Relaxed surfaces of Gd2NF3 (Ibam)

Miller indices refer to the conventional cell with roughly a = 5.8 Å, b = 11.2 Å, c = 5.9 Å. A slab's termination, or an adsorbate's site, needn't be the most stable one. Unless it was free, the lattice is the bulk crystal's, which may come from another functional.

A (110) slab (36 F, 24 Gd and 12 N atoms), relaxed in r2SCAN with the first 32 atoms held:
72
Lattice="5.8236 0 0 0 12.422 0 0 0 30.7746" pbc="T T F"
F 0 6.068 12.172
F 2.912 12.279 12.172
F 1.456 2.143 12.822
F 4.368 2.143 12.822
F 1.456 8.354 12.822
F 4.368 8.354 12.822
F 2.912 4.429 13.471
F 0 10.64 13.471
Gd 0 0.426 13.713
Gd 2.912 6.637 13.713
F 0 3.967 14.344
F 2.912 10.178 14.344
Gd 2.912 2.374 14.743
Gd 0 8.585 14.743
N 1.456 0.787 15.387
N 4.368 0.787 15.387
N 1.456 6.998 15.387
N 4.368 6.998 15.387
Gd 0 5.412 16.032
Gd 2.912 11.623 16.032
F 2.912 3.818 16.43
F 0 10.029 16.43
Gd 0 1.148 17.061
Gd 2.912 7.359 17.061
F 0 3.357 17.304
F 2.912 9.568 17.304
F 1.456 5.642 17.953
F 4.368 5.642 17.953
F 1.456 11.853 17.953
F 4.368 11.853 17.953
F 2.912 1.717 18.602
F 0 7.928 18.602
F 1.619 4.265 7.78
F 1.293 10.476 7.78
Gd 0.27 2.76 8.842
Gd 2.642 8.971 8.842
F 4.572 0.879 9.022
F 4.163 7.09 9.022
F 1.571 0.841 9.235
F 1.34 7.052 9.235
Gd 2.862 5.061 9.601
Gd 0.049 11.272 9.601
N 4.476 3.553 10.151
N 4.259 9.764 10.151
N 1.561 3.448 10.437
N 1.351 9.659 10.437
Gd 3.086 1.814 10.777
Gd 5.649 8.025 10.777
F 5.699 0.2 11.38
F 3.037 6.411 11.38
Gd 0.021 3.87 11.993
Gd 2.891 10.081 11.993
Gd 2.933 3.915 18.781
Gd 5.803 10.126 18.781
F 0.124 1.375 19.395
F 2.787 7.586 19.395
Gd 0.174 5.971 19.997
Gd 2.738 12.182 19.997
N 4.472 4.337 20.338
N 4.263 10.548 20.338
N 1.564 4.233 20.623
N 1.348 10.444 20.623
Gd 5.774 2.724 21.174
Gd 2.961 8.935 21.174
F 4.252 0.733 21.541
F 4.484 6.944 21.541
F 1.251 0.696 21.752
F 1.661 6.907 21.752
Gd 3.181 5.025 21.932
Gd 5.554 11.236 21.932
F 4.531 3.52 22.994
F 4.205 9.731 22.994

A (110) slab (18 F, 12 Gd and 6 N atoms, net moment 1.5 μB), relaxed in r2SCAN with the first 15 atoms held:
36
Lattice="5.8236 0 0 -2.9118 6.211 0 0 0 30.1254" pbc="T T F"
F 0 6.068 12.172
F 1.456 2.143 12.822
F 4.368 2.143 12.822
F 2.912 4.429 13.471
Gd 0 0.426 13.713
F 0 3.967 14.344
Gd 2.912 2.374 14.743
N 1.456 0.787 15.387
N 4.368 0.787 15.387
Gd 0 5.412 16.032
F 2.912 3.818 16.43
Gd 0 1.148 17.061
F 0 3.357 17.304
F -1.456 5.642 17.953
F 1.456 5.642 17.953
F -1.559 4.592 7.621
F 1.559 4.592 7.621
F 0 1.096 8.443
Gd 0 3.299 8.46
Gd 2.912 5.183 9.302
F 2.912 0.13 9.471
N -1.468 3.472 10.237
N 1.468 3.472 10.237
Gd 2.912 1.816 10.823
F 0 0.211 11.313
Gd 0 3.886 11.873
F 2.912 1.741 18.507
Gd 2.912 3.93 18.772
F 0 1.206 19.505
Gd 0 5.974 19.835
N -1.459 4.328 20.535
N 1.459 4.328 20.535
Gd 0 2.715 21.089
F 2.912 1.383 21.283
Gd 2.912 4.828 22.057
F 0 0.794 22.375

A (121) slab (24 F, 16 Gd and 8 N atoms), relaxed in r2SCAN with the first 18 atoms held:
48
Lattice="6.8597 0 0 0.0165 8.2219 0 0 0 28.4887" pbc="T T F"
F 0.842 1.698 12.066
Gd 5.967 7.087 12.357
Gd 5.841 3.174 12.515
Gd 2.968 5.031 12.682
Gd 2.841 1.117 12.841
F 1.107 6.506 13.132
N 3.786 3.072 13.422
F 3.794 7.183 13.422
F 0.289 3.748 14.217
F 6.048 0.337 14.272
N 2.55 1.012 15.067
F 2.559 5.123 15.067
F 5.246 5.8 15.357
Gd 3.495 2.967 15.648
Gd 3.385 7.276 15.806
Gd 0.496 0.911 15.973
Gd 0.386 5.219 16.132
F 5.495 2.386 16.422
F 0.429 5.003 8.502
N 0.625 1.072 8.602
F 3.981 7.295 8.573
F 3.185 4.502 8.817
Gd 1.496 7.389 9.185
Gd 1.453 2.986 9.307
Gd 5.409 0.786 9.383
Gd 5.217 5.365 9.542
F 3.286 1.89 9.967
F 6.017 3.07 10.049
N 6.357 7.193 10.176
F 2.639 7.561 11.085
F 1.409 4.207 11.267
N 4.994 5.143 11.735
F 5.024 0.997 11.77
F 1.312 3.087 16.719
N 1.359 7.163 16.754
F 4.944 8.099 17.221
F 3.714 4.746 17.404
N 6.856 5.114 18.313
F 0.32 1.014 18.44
F 3.051 2.195 18.522
Gd 1.137 6.942 18.946
Gd 0.928 3.298 19.106
Gd 4.884 1.098 19.181
Gd 4.857 4.917 19.304
F 3.169 7.804 19.671
N 5.712 3.012 19.887
F 2.373 5.011 19.916
F 5.924 7.304 19.987
